Relaxed structures: V3Mo3Sb2

In V3Mo3Sb2, every Mo atom was replaced by Cr, Mn, W or Re. Each began in the structure of V3Mo3Sb2, and the atoms and the lattice relaxed within its symmetry.

V3Mo3Sb2 (R32), relaxed in PBEsol (VASP):
{"group": "R32", "cell": {"a": 7.028, "c": 8.585}, "sites": [["Mo", "9e", 0, 0.7527, 0.5], ["Sb", "6c", 0, 0, 0.2422], ["V", "9d", 0, 0.2536, 0]]}

V3Cr3Sb2 (R32), relaxed in PBEsol (VASP):
{"group": "R32", "cell": {"a": 6.776, "c": 8.306}, "sites": [["Cr", "9e", 0, 0.7459, 0.5], ["Sb", "6c", 0, 0, 0.2556], ["V", "9d", 0, 0.2459, 0]]}

V3Mn3Sb2 (R32), relaxed in PBEsol (VASP):
{"group": "R32", "cell": {"a": 6.742, "c": 8.206}, "sites": [["Mn", "9e", 0, 0.7349, 0.5], ["Sb", "6c", 0, 0, 0.2663], ["V", "9d", 0, 0.2395, 0]]}

V3W3Sb2 (R32), relaxed in PBEsol (VASP):
{"group": "R32", "cell": {"a": 7.055, "c": 8.594}, "sites": [["Sb", "6c", 0, 0, 0.2367], ["V", "9d", 0, 0.258, 0], ["W", "9e", 0, 0.7563, 0.5]]}

V3Re3Sb2 (R32), relaxed in PBEsol (VASP):
{"group": "R32", "cell": {"a": 6.984, "c": 8.541}, "sites": [["Re", "9e", 0, 0.7498, 0.5], ["Sb", "6c", 0, 0, 0.2449], ["V", "9d", 0, 0.2522, 0]]}

V3Cr3Sb2 (R32), held on the lattice of V3Mo3Sb2, spin-polarized, relaxed in r2SCAN (VASP) (doubtful):
{"group": "R32", "cell": {"a": 7.073, "c": 8.643}, "sites": [["Cr", "9e", 0, 0.7379, 0.5], ["Sb", "6c", 0, 0, 0.2499], ["V", "9d", 0, 0.2521, 0]]}

V3Cr3Sb2 (R32), held on the lattice of V3Mo3Sb2, spin-polarized, relaxed in PBEsol (VASP):
{"group": "R32", "cell": {"a": 7.028, "c": 8.585}, "sites": [["Cr", "9e", 0, 0.7429, 0.5], ["Sb", "6c", 0, 0, 0.2577], ["V", "9d", 0, 0.2443, 0]]}
